Relaxed structures from a DFT study of an S vacancy near the interface of amorphous Al2O3 on monolayer MoS2

They can include metastable forms and reference structures, such as a clean host or a free molecule. Learned potentials proposed many of the starting structures, and made any amorphous part.

A reaction's end (Al60H9Mo16O94S31, charge +1), relaxed in r2SCAN+rVV10:
210
Lattice="12.6898 0 0 0 10.9897 0 0 0 19.6064" pbc="T T T"
S 0.48 7.081 1.446
S 3.652 7.091 1.397
S 3.647 1.604 1.489
S 6.814 1.604 1.501
S 9.985 1.6 1.521
S 8.402 4.345 1.508
S 11.578 4.346 1.508
S 2.034 4.37 1.49
S 5.243 4.365 1.455
S 6.809 7.072 1.464
S 9.975 7.097 1.502
S 2.094 9.838 1.469
S 5.21 9.839 1.463
S 8.399 9.842 1.5
S 11.543 9.844 1.517
S 0.446 1.616 1.585
Mo 5.223 0.677 3.046
Mo 3.649 3.467 3.023
Mo 2.11 6.224 2.975
Mo 5.181 6.203 2.979
Mo 11.586 6.189 3.041
Mo 0.487 8.913 3.015
Mo 3.654 8.855 2.981
Mo 6.791 8.909 3.028
Mo 2.075 0.677 3.052
Mo 8.387 0.681 3.066
Mo 11.564 0.674 3.089
Mo 6.804 3.443 3.057
Mo 9.989 3.441 3.072
Mo 0.474 3.465 3.093
Mo 8.386 6.175 3.058
Mo 9.978 8.922 3.072
S 2.098 9.752 4.549
S 0.487 1.595 4.633
S 3.653 1.618 4.585
S 6.794 1.601 4.618
S 9.975 1.602 4.626
S 5.186 4.42 4.581
S 8.389 4.35 4.627
S 11.574 4.391 4.611
S 2.117 4.45 4.584
S 0.552 7.106 4.57
S 6.727 7.095 4.584
S 9.987 7.092 4.614
S 5.188 9.771 4.576
S 8.369 9.826 4.614
S 11.595 9.814 4.614
H 1.984 2.953 6.381
H 1.953 10.673 6.552
H 8.315 6.997 6.759
H 9.013 2.08 7.081
O 2.156 2.706 7.3
O 11.369 3.562 7.329
H 3.854 2.073 7.368
O 2.276 10.955 7.422
O 10.509 9.208 7.647
O 11.619 6.65 7.676
O 8.491 6.932 7.709
O 12.319 0.693 7.826
O 4.738 2.036 7.787
O 0.73 8.956 7.839
O 9.42 1.72 7.875
O 6.628 4.592 8.023
O 1.035 5.395 8.046
O 3.803 4.793 8.123
Al 11.957 4.964 8.104
Al 1.301 1.332 8.221
Al 11.213 2.08 8.163
Al 10.195 7.614 8.184
Al 11.963 9.919 8.208
Al 0.738 7.201 8.278
O 2.702 7.61 8.292
Al 2.49 9.411 8.45
O 4.547 9.899 8.431
Al 5.229 3.699 8.458
Al 2.101 4.093 8.538
Al 7.111 6.117 8.617
O 5.584 7.146 8.588
Al 5.188 0.554 8.753
Al 3.914 6.443 8.764
O 6.8 1.151 9.088
O 0.54 2.83 9.185
Al 8.515 1.462 9.4
Al 5.52 8.728 9.39
O 2.392 1.174 9.616
O 11.549 4.901 9.842
O 10.9 1.99 9.935
O 10.081 7.292 9.894
O 0.225 7.37 9.987
O 12.002 9.954 9.992
O 9.344 0.111 10.165
O 5.217 3.398 10.207
O 2.609 3.793 10.188
O 6.879 9.406 10.23
O 2.145 9.715 10.212
O 7.581 6.25 10.319
O 4.847 0.574 10.516
O 3.669 6.198 10.522
O 7.989 2.622 10.645
Al 1.589 2.403 10.661
Al 11.745 3.368 10.693
Al 11.225 0.344 10.81
Al 11.513 6.48 10.754
Al 6.188 1.958 10.905
O 4.645 8.595 10.906
Al 0.565 8.904 10.9
Al 3.099 0.191 10.953
Al 3.967 4.496 11.138
Al 8.224 10.159 11.093
Al 8.923 7.217 11.329
O 0.203 0.95 11.362
Al 3.411 7.588 11.653
O 0.463 3.286 11.834
Al 6.826 5.674 11.799
Al 5.608 9.989 11.767
O 9.162 8.905 11.863
O 7.028 0.243 11.983
O 10.527 3.603 12.031
O 2.605 1.713 12.133
Al 8.814 3.182 12.074
O 10.226 6.293 12.1
O 1.752 7.988 12.129
O 12.557 5.755 12.24
O 5.305 5.014 12.281
O 12.041 8.47 12.303
O 3.883 10.388 12.421
O 10.648 10.903 12.492
O 5.842 2.334 12.651
O 2.856 4.432 12.652
O 7.688 4.374 12.693
O 7.728 6.861 12.749
Al 0.743 1.584 12.917
Al 0.983 4.48 13.095
Al 10.926 5.01 13.102
Al 0.452 7.222 13.128
Al 10.563 9.187 13.055
O 8.802 1.855 13.203
O 6.191 9.075 13.199
O 4 7.169 13.33
Al 7.067 1.305 13.644
Al 3.199 2.753 13.627
Al 10.304 1.112 13.711
Al 6.072 3.878 13.71
O 1.401 0.081 13.795
Al 3.138 10.865 13.885
Al 3.363 5.644 14.04
O 11.988 1.607 14.075
O 1.465 2.903 14.131
Al 8.093 5.801 14.123
O 1.539 5.933 14.144
Al 4.904 8.433 14.185
O 12.166 4.402 14.303
O 9.623 4.875 14.321
O 4.323 3.941 14.497
O 9.448 8.709 14.481
O 3.734 1.339 14.664
O 12.081 7.202 14.658
O 6.871 2.679 14.837
O 6.539 5.318 14.817
Al 7.486 9.191 14.778
O 6.941 10.955 14.814
O 3.64 9.53 14.94
O 11.7 9.796 14.873
Al 0.239 0.012 15.099
O 9.77 0.487 15.219
Al 12.577 2.886 15.386
O 6.022 8.291 15.516
Al 0.046 5.698 15.666
O 8.446 6.639 15.737
O 3.627 5.922 15.831
Al 10.113 7.188 15.778
Al 9.901 4.408 16.046
Al 12.53 8.426 15.979
Al 10.019 9.857 16.035
O 10.793 2.878 16.223
O 1.121 9.692 16.223
O 0.486 1.345 16.255
Al 4.41 4.387 16.27
Al 4.076 1.488 16.419
O 11.001 5.734 16.407
O 8.241 9.681 16.449
O 0.667 4.17 16.474
Al 2.865 9.575 16.521
Al 7.018 2.813 16.606
Al 7.083 5.572 16.612
O 0.958 7.061 16.618
Al 7.061 0.078 16.662
Al 9.845 1.457 16.687
O 3.344 3.062 16.826
O 8.33 4.195 16.794
O 10.897 8.415 16.771
O 5.731 1.376 16.894
O 5.901 4.148 17.066
Al 2.625 6.67 17.131
O 3.002 0.249 17.204
O 8.158 1.497 17.154
Al 5.561 8.135 17.209
O 3.626 8.195 17.34
O 10.582 0.059 17.476
Al 1.952 3.867 17.622
Al 1.345 0.822 17.677
O 6.311 6.707 17.701
O 5.936 9.849 17.697
H 11.332 10.925 18.084
O 2.603 5.336 18.217
H 5.412 10.294 18.372
O 1.5 2.4 18.551
O 0.366 10.864 18.737
H 0.484 9.921 18.859
H 0.996 2.399 19.386

A reaction's end (Al60H9Mo16O94S31, charge +1), relaxed in r2SCAN+rVV10:
210
Lattice="12.6898 0 0 0 10.9897 0 0 0 19.6064" pbc="T T T"
S 3.604 7.123 1.421
S 3.598 1.645 1.514
S 6.762 1.646 1.528
S 9.936 1.645 1.548
S 1.985 4.401 1.512
S 5.191 4.402 1.487
S 8.352 4.385 1.546
S 11.527 4.382 1.538
S 0.43 7.112 1.468
S 6.76 7.11 1.494
S 9.925 7.133 1.53
S 2.048 9.876 1.489
S 5.163 9.878 1.487
S 8.349 9.883 1.524
S 11.497 9.883 1.533
S 0.401 1.659 1.601
Mo 5.131 6.243 3.007
Mo 2.06 6.252 2.997
Mo 0.439 8.948 3.031
Mo 3.608 8.891 3
Mo 2.026 0.717 3.073
Mo 5.17 0.716 3.072
Mo 8.337 0.721 3.089
Mo 11.522 0.713 3.106
Mo 0.428 3.502 3.121
Mo 3.594 3.503 3.057
Mo 6.752 3.48 3.089
Mo 9.942 3.481 3.108
Mo 8.336 6.218 3.091
Mo 11.537 6.226 3.067
Mo 6.742 8.95 3.055
Mo 9.932 8.963 3.092
S 6.742 1.635 4.645
S 9.933 1.634 4.647
S 3.598 1.653 4.612
S 11.531 4.431 4.64
S 2.064 4.486 4.616
S 5.13 4.459 4.612
S 0.507 7.142 4.59
S 6.676 7.138 4.615
S 9.942 7.137 4.64
S 2.048 9.787 4.562
S 5.136 9.811 4.601
S 8.324 9.867 4.636
S 11.554 9.854 4.631
S 0.442 1.635 4.656
S 8.335 4.391 4.663
H 1.957 10.663 6.543
H 8.295 7.117 6.753
H 9.058 1.498 6.975
H 3.152 2.371 7.183
H 7.174 4.274 7.207
O 2.209 2.676 7.303
O 11.339 3.566 7.327
O 2.276 10.938 7.417
O 4.735 2.051 7.738
O 11.627 6.633 7.678
O 8.487 6.94 7.688
O 10.517 9.208 7.658
O 12.336 0.69 7.809
O 9.439 1.627 7.849
O 0.729 8.944 7.837
O 6.635 4.607 7.94
O 1.05 5.389 8.047
Al 11.215 2.063 8.126
O 3.833 4.82 8.091
Al 11.976 4.942 8.109
Al 1.33 1.342 8.191
Al 10.227 7.612 8.191
Al 11.98 9.924 8.206
Al 0.743 7.191 8.274
O 2.705 7.616 8.281
Al 5.109 3.593 8.423
Al 2.493 9.417 8.444
O 4.554 9.914 8.415
Al 2.112 4.058 8.479
Al 7.12 6.225 8.634
O 5.583 7.142 8.585
Al 5.174 0.624 8.667
Al 3.893 6.448 8.767
O 6.842 1.091 9.096
O 0.533 2.843 9.162
Al 8.558 1.411 9.4
Al 5.513 8.763 9.375
O 2.338 1.132 9.634
O 11.55 4.883 9.843
O 10.859 1.982 9.891
O 10.072 7.267 9.891
O 0.225 7.356 9.984
O 12.018 9.949 9.992
O 2.663 3.764 10.136
O 9.366 0.064 10.186
O 5.304 3.475 10.171
O 6.911 9.337 10.226
O 2.163 9.683 10.217
O 7.586 6.185 10.303
O 4.846 0.612 10.465
O 3.669 6.2 10.519
Al 1.601 2.41 10.638
O 8.019 2.604 10.613
Al 11.757 3.328 10.667
Al 11.209 0.327 10.803
Al 11.522 6.454 10.754
Al 3.123 0.188 10.93
Al 6.208 1.939 10.856
O 4.653 8.593 10.895
Al 0.57 8.888 10.895
Al 3.978 4.497 11.124
Al 8.233 10.119 11.099
Al 8.936 7.198 11.342
O 0.142 0.993 11.354
Al 3.41 7.595 11.646
O 0.488 3.303 11.806
Al 6.827 5.634 11.793
Al 5.623 9.963 11.774
O 9.176 8.877 11.881
O 7.033 0.204 11.974
O 10.544 3.564 12.023
O 2.599 1.704 12.121
Al 8.827 3.156 12.057
O 10.228 6.256 12.091
O 1.754 7.981 12.132
O 12.56 5.747 12.238
O 5.302 5.004 12.286
O 12.043 8.454 12.298
O 3.911 10.397 12.404
O 10.651 10.884 12.496
O 5.861 2.318 12.611
O 2.861 4.421 12.63
O 7.694 4.343 12.676
O 7.729 6.83 12.727
Al 0.739 1.583 12.899
Al 0.99 4.475 13.083
Al 10.933 4.976 13.092
Al 0.455 7.21 13.127
Al 10.582 9.178 13.073
O 8.801 1.83 13.188
O 6.201 9.043 13.199
O 4.004 7.161 13.317
Al 7.068 1.281 13.624
Al 3.194 2.74 13.612
Al 10.308 1.099 13.705
Al 6.071 3.852 13.696
O 1.399 0.068 13.767
Al 3.138 10.854 13.862
Al 3.373 5.63 14.021
O 11.991 1.596 14.071
O 1.464 2.895 14.118
Al 8.1 5.774 14.11
O 1.548 5.919 14.135
Al 4.908 8.413 14.186
O 12.171 4.388 14.298
O 9.624 4.842 14.307
O 4.321 3.921 14.483
O 9.452 8.686 14.487
O 3.731 1.325 14.649
O 12.088 7.19 14.654
O 6.863 2.651 14.82
O 6.544 5.294 14.799
Al 7.49 9.172 14.778
O 6.944 10.935 14.802
O 3.642 9.519 14.921
O 11.699 9.781 14.857
Al 0.243 10.988 15.079
O 9.772 0.473 15.213
Al 12.579 2.871 15.38
O 6.024 8.276 15.517
Al 0.046 5.683 15.661
O 8.447 6.616 15.721
O 3.635 5.91 15.813
Al 10.109 7.18 15.773
Al 9.9 4.391 16.035
Al 12.534 8.411 15.974
Al 10.02 9.846 16.037
O 0.493 1.328 16.243
O 10.794 2.863 16.218
O 1.125 9.675 16.197
Al 4.401 4.369 16.26
Al 4.072 1.469 16.405
O 10.997 5.722 16.395
O 8.241 9.666 16.447
O 0.666 4.155 16.471
Al 2.867 9.56 16.503
Al 7.014 2.793 16.589
Al 7.08 5.551 16.597
O 0.96 7.044 16.613
Al 7.058 0.061 16.654
Al 9.844 1.444 16.681
O 3.338 3.042 16.812
O 8.327 4.174 16.777
O 10.902 8.403 16.766
O 5.728 1.356 16.88
O 5.897 4.128 17.046
O 8.155 1.481 17.143
Al 2.631 6.653 17.116
O 3.001 0.231 17.194
Al 5.563 8.117 17.209
O 3.628 8.181 17.325
O 10.579 0.046 17.473
Al 1.953 3.849 17.617
Al 1.345 0.807 17.67
O 6.313 6.686 17.691
O 5.939 9.831 17.698
H 11.337 10.91 18.073
O 2.62 5.315 18.199
H 5.415 10.276 18.373
O 1.5 2.383 18.549
O 0.35 10.855 18.717
H 0.493 9.926 18.903
H 0.994 2.381 19.384

A reaction's end (Al60H9Mo16O94S31, charge +1), relaxed in r2SCAN+rVV10:
210
Lattice="12.6898 0 0 0 10.9897 0 0 0 19.6064" pbc="T T T"
S 3.682 7.039 1.438
S 3.675 1.567 1.531
S 6.84 1.561 1.544
S 2.066 4.316 1.53
S 5.273 4.316 1.505
S 8.429 4.295 1.548
S 11.61 4.294 1.543
S 0.509 7.024 1.48
S 6.839 7.021 1.505
S 10.005 7.045 1.535
S 2.125 9.8 1.498
S 5.239 9.8 1.504
S 8.425 9.795 1.535
S 11.577 9.797 1.541
S 0.48 1.574 1.614
S 10.014 1.553 1.552
Mo 5.227 6.147 3.037
Mo 2.122 6.158 3.026
Mo 3.684 8.828 3.028
Mo 0.52 8.862 3.038
Mo 2.102 0.636 3.091
Mo 5.249 0.636 3.092
Mo 8.418 0.635 3.103
Mo 11.597 0.628 3.115
Mo 0.508 3.417 3.137
Mo 3.675 3.425 3.077
Mo 6.833 3.395 3.107
Mo 10.021 3.391 3.109
Mo 8.418 6.127 3.098
Mo 11.615 6.138 3.078
Mo 6.817 8.862 3.066
Mo 10.01 8.875 3.101
H 3.68 7.052 4.016
S 3.675 1.575 4.637
S 2.129 4.387 4.639
S 5.228 4.359 4.636
S 6.78 7.048 4.626
S 10.022 7.048 4.646
S 0.56 7.056 4.605
S 2.115 9.721 4.576
S 5.223 9.746 4.619
S 8.404 9.779 4.649
S 11.63 9.766 4.642
S 10.012 1.549 4.662
S 0.512 1.55 4.669
S 6.827 1.552 4.662
S 8.427 4.301 4.67
S 11.601 4.338 4.653
H 1.825 10.593 6.594
H 8.318 6.99 6.765
H 9.146 2.351 7.221
H 3.237 2.362 7.282
O 2.257 2.66 7.301
O 11.338 3.575 7.328
O 2.272 10.912 7.389
O 10.53 9.188 7.62
O 4.71 2.065 7.747
O 11.632 6.634 7.671
O 8.5 6.921 7.712
O 12.348 0.673 7.807
O 0.739 8.937 7.827
O 9.484 1.761 7.903
O 6.623 4.59 7.987
O 1.053 5.378 8.03
O 3.828 4.811 8.093
Al 11.982 4.95 8.112
Al 1.358 1.332 8.173
Al 11.329 2.107 8.234
Al 10.21 7.601 8.181
Al 11.979 9.912 8.201
Al 0.765 7.186 8.281
O 2.718 7.603 8.276
Al 5.228 3.634 8.393
O 4.529 9.921 8.422
Al 2.161 4.068 8.452
Al 2.526 9.408 8.451
Al 7.102 6.103 8.609
O 5.595 7.162 8.575
Al 5.143 0.644 8.687
Al 3.933 6.438 8.757
O 6.81 1.117 9.112
O 0.489 2.783 9.113
Al 8.522 1.456 9.386
Al 5.516 8.757 9.368
O 2.359 1.131 9.623
O 11.551 4.9 9.848
O 10.083 7.285 9.888
O 10.922 1.984 9.993
O 0.234 7.358 9.984
O 12.002 9.935 9.984
O 9.359 0.102 10.148
O 2.576 3.778 10.144
O 5.222 3.415 10.183
O 6.884 9.386 10.229
O 2.159 9.68 10.214
O 7.582 6.227 10.311
O 4.843 0.575 10.495
O 3.667 6.191 10.511
Al 1.556 2.384 10.617
O 7.998 2.622 10.635
Al 11.703 3.389 10.736
Al 11.235 0.327 10.813
Al 11.514 6.486 10.754
Al 3.109 0.181 10.942
Al 6.181 1.957 10.86
O 4.648 8.59 10.892
Al 0.575 8.898 10.891
Al 3.952 4.475 11.095
Al 8.225 10.159 11.068
Al 8.907 7.205 11.312
O 0.213 0.905 11.374
Al 3.41 7.586 11.634
Al 5.618 9.984 11.748
O 0.448 3.266 11.816
Al 6.808 5.659 11.785
O 9.148 8.893 11.842
O 7.041 0.222 11.986
O 2.596 1.705 12.127
Al 8.798 3.174 12.074
O 10.502 3.625 12.055
O 10.222 6.311 12.103
O 1.751 7.978 12.131
O 12.549 5.745 12.239
O 5.289 5 12.273
O 12.037 8.456 12.292
O 3.892 10.381 12.417
O 10.642 10.88 12.492
O 5.851 2.323 12.624
O 2.843 4.42 12.628
O 7.678 4.37 12.698
O 7.71 6.851 12.737
Al 0.754 1.562 12.908
Al 10.54 9.156 13.016
Al 0.977 4.466 13.078
Al 10.916 5.03 13.111
Al 0.452 7.213 13.123
O 8.804 1.848 13.205
O 6.19 9.068 13.195
O 3.994 7.162 13.319
Al 7.062 1.291 13.62
Al 3.191 2.745 13.6
Al 10.304 1.094 13.704
Al 6.063 3.865 13.685
O 1.407 0.069 13.812
Al 3.143 10.86 13.875
Al 3.359 5.631 14.016
O 11.991 1.589 14.074
O 1.457 2.896 14.122
Al 8.072 5.798 14.116
O 1.534 5.917 14.138
Al 4.895 8.427 14.17
O 12.158 4.395 14.3
O 9.614 4.896 14.327
O 4.314 3.929 14.474
O 9.455 8.694 14.467
O 3.734 1.338 14.653
O 12.079 7.195 14.653
O 6.856 2.667 14.825
O 6.522 5.306 14.819
Al 7.472 9.184 14.757
O 6.937 10.95 14.805
O 3.635 9.523 14.937
O 11.706 9.792 14.902
Al 0.235 0.017 15.104
O 9.772 0.476 15.217
Al 12.577 2.881 15.374
O 6.012 8.278 15.506
Al 0.047 5.692 15.655
O 8.429 6.641 15.735
O 3.618 5.903 15.826
Al 10.103 7.177 15.766
Al 9.9 4.403 16.04
Al 12.524 8.423 15.976
Al 10.021 9.842 16.018
O 10.79 2.872 16.217
Al 4.426 4.376 16.235
O 0.485 1.347 16.264
O 1.114 9.696 16.263
Al 4.078 1.487 16.403
O 10.999 5.728 16.407
O 8.239 9.67 16.433
O 0.667 4.164 16.468
Al 2.863 9.569 16.517
Al 7.063 0.07 16.645
Al 7.017 2.807 16.59
Al 7.08 5.569 16.608
O 0.957 7.059 16.609
Al 9.843 1.451 16.676
O 3.353 3.064 16.82
O 8.329 4.189 16.789
O 10.887 8.399 16.772
O 5.73 1.365 16.892
O 8.156 1.492 17.145
O 5.9 4.139 17.066
Al 2.622 6.659 17.122
O 3.014 0.246 17.201
Al 5.56 8.128 17.197
O 3.625 8.187 17.339
O 10.574 0.057 17.481
Al 1.959 3.867 17.607
Al 1.354 0.812 17.674
O 6.309 6.704 17.707
O 5.942 9.842 17.695
H 11.31 10.935 18.102
O 2.572 5.341 18.235
H 5.355 10.321 18.29
O 1.518 2.396 18.555
H 0.445 9.9 18.732
O 0.422 10.858 18.789
H 0.988 2.412 19.369

A reaction's end (Al60H9Mo16O94S31, charge +1), relaxed in r2SCAN+rVV10:
210
Lattice="12.6898 0 0 0 10.9897 0 0 0 19.6064" pbc="T T T"
S 3.553 7.148 1.416
S 3.565 1.674 1.518
S 6.73 1.686 1.542
S 1.945 4.421 1.51
S 5.152 4.428 1.49
S 11.496 4.407 1.539
S 0.394 7.137 1.462
S 6.728 7.143 1.547
S 9.896 7.161 1.533
S 2.022 9.901 1.49
S 5.129 9.918 1.493
S 8.321 9.927 1.529
S 11.465 9.911 1.533
S 0.369 1.683 1.598
S 9.906 1.675 1.55
S 8.323 4.415 1.553
Mo 2.016 6.267 2.996
Mo 5.043 6.254 3.011
Mo 3.576 8.915 3.008
Mo 0.409 8.972 3.026
Mo 1.993 0.744 3.075
Mo 11.491 0.742 3.107
Mo 5.133 0.754 3.082
Mo 8.312 0.76 3.101
Mo 0.394 3.524 3.124
Mo 3.558 3.528 3.062
Mo 6.718 3.521 3.103
Mo 9.913 3.507 3.11
Mo 8.344 6.231 3.113
Mo 11.509 6.253 3.069
Mo 6.715 9.027 3.068
Mo 9.9 8.993 3.099
S 6.639 7.173 4.539
S 3.558 1.683 4.621
S 2.025 4.506 4.623
S 5.082 4.481 4.629
S 11.501 4.454 4.649
S 0.476 7.167 4.588
S 2.013 9.811 4.558
S 5.095 9.86 4.613
S 11.527 9.881 4.633
S 0.41 1.658 4.661
S 6.708 1.676 4.657
S 9.911 1.666 4.656
S 8.319 4.404 4.676
S 9.941 7.168 4.652
S 8.306 9.917 4.653
H 6.611 7.288 5.895
H 1.903 10.592 6.574
H 8.7 6.201 6.884
H 9.146 2.182 7.152
H 3.25 2.339 7.278
O 2.274 2.642 7.306
O 11.361 3.55 7.321
O 2.305 10.896 7.4
O 10.549 9.155 7.63
O 4.735 2.041 7.746
O 11.654 6.598 7.668
O 8.577 6.737 7.682
O 12.371 0.649 7.807
O 0.763 8.911 7.828
O 9.511 1.7 7.899
O 6.649 4.563 7.976
O 1.082 5.357 8.034
O 3.861 4.792 8.089
Al 12.014 4.916 8.114
Al 1.377 1.311 8.176
Al 11.341 2.079 8.221
Al 10.242 7.564 8.184
Al 12 9.887 8.201
Al 0.789 7.162 8.279
O 2.751 7.583 8.276
Al 5.253 3.607 8.389
Al 2.194 4.052 8.449
Al 2.545 9.385 8.448
O 4.574 9.896 8.413
O 5.644 7.144 8.55
Al 7.136 6.055 8.637
Al 5.175 0.62 8.681
Al 3.968 6.42 8.751
O 6.841 1.094 9.111
O 0.505 2.767 9.121
Al 8.555 1.429 9.393
Al 5.554 8.738 9.366
O 2.378 1.114 9.626
O 11.57 4.877 9.847
O 10.101 7.278 9.896
O 10.93 1.962 9.98
O 0.253 7.336 9.981
O 12.029 9.916 9.984
O 2.607 3.761 10.14
O 9.386 0.074 10.159
O 5.254 3.397 10.18
O 6.926 9.353 10.227
O 2.186 9.66 10.21
O 7.597 6.217 10.329
O 4.869 0.553 10.489
O 3.711 6.172 10.505
Al 1.582 2.371 10.617
O 8.025 2.601 10.633
Al 11.731 3.359 10.725
Al 11.254 0.305 10.812
Al 11.535 6.462 10.755
Al 3.133 0.164 10.938
Al 6.209 1.935 10.858
O 4.681 8.569 10.885
Al 0.598 8.875 10.889
Al 3.983 4.454 11.095
Al 8.255 10.132 11.082
Al 8.935 7.193 11.331
O 0.227 0.898 11.369
Al 3.44 7.567 11.629
Al 5.64 9.964 11.75
O 0.476 3.252 11.814
Al 6.83 5.647 11.805
O 9.181 8.875 11.868
O 7.063 0.199 11.985
O 2.62 1.686 12.124
Al 8.823 3.156 12.073
O 10.531 3.596 12.053
O 10.245 6.281 12.102
O 1.779 7.952 12.122
O 12.573 5.726 12.238
O 5.312 4.979 12.279
O 12.067 8.437 12.294
O 3.914 10.359 12.412
O 10.67 10.864 12.495
O 5.876 2.302 12.622
O 2.87 4.4 12.624
O 7.702 4.351 12.699
O 7.738 6.835 12.755
Al 0.774 1.547 12.904
Al 10.584 9.147 13.043
Al 1.003 4.449 13.077
Al 10.941 5.002 13.11
Al 0.481 7.192 13.12
O 8.824 1.828 13.204
O 6.211 9.047 13.194
O 4.022 7.143 13.314
Al 7.085 1.269 13.621
Al 3.214 2.724 13.6
Al 10.326 1.08 13.703
Al 6.087 3.841 13.689
O 1.427 0.05 13.802
Al 3.163 10.839 13.87
Al 3.388 5.611 14.011
O 12.013 1.573 14.072
O 1.481 2.877 14.119
Al 8.1 5.773 14.127
O 1.563 5.898 14.134
Al 4.918 8.407 14.172
O 12.184 4.377 14.3
O 9.639 4.868 14.328
O 4.337 3.907 14.476
O 9.479 8.667 14.481
O 3.755 1.314 14.651
O 12.109 7.175 14.651
O 6.878 2.643 14.826
O 6.547 5.282 14.821
Al 7.496 9.161 14.76
O 6.961 10.927 14.805
O 3.654 9.503 14.933
O 11.726 9.768 14.882
Al 0.254 10.985 15.094
O 9.794 0.455 15.213
Al 12.599 2.862 15.373
O 6.035 8.258 15.507
Al 0.069 5.673 15.655
O 8.453 6.612 15.745
O 3.647 5.887 15.818
Al 10.122 7.163 15.773
Al 9.921 4.385 16.044
Al 12.549 8.401 15.973
Al 10.039 9.825 16.026
O 10.811 2.853 16.217
Al 4.442 4.356 16.24
O 0.505 1.325 16.255
O 1.132 9.677 16.251
Al 4.096 1.462 16.403
O 11.022 5.712 16.405
O 8.258 9.649 16.438
O 0.688 4.144 16.468
Al 2.881 9.549 16.513
Al 7.081 0.048 16.647
Al 7.036 2.783 16.592
Al 7.1 5.544 16.614
O 0.983 7.038 16.608
Al 9.862 1.432 16.674
O 3.37 3.039 16.816
O 8.349 4.165 16.792
O 10.916 8.385 16.772
O 5.748 1.342 16.89
O 8.175 1.469 17.144
O 5.919 4.116 17.066
Al 2.649 6.639 17.116
O 3.027 0.224 17.202
Al 5.58 8.107 17.199
O 3.646 8.169 17.334
O 10.59 0.038 17.481
Al 1.98 3.844 17.607
Al 1.367 0.794 17.67
O 6.328 6.681 17.708
O 5.962 9.82 17.698
H 11.347 10.923 18.083
O 2.611 5.315 18.221
H 5.385 10.292 18.308
O 1.533 2.376 18.552
H 0.447 9.904 18.78
O 0.395 10.862 18.767
H 0.978 2.394 19.352
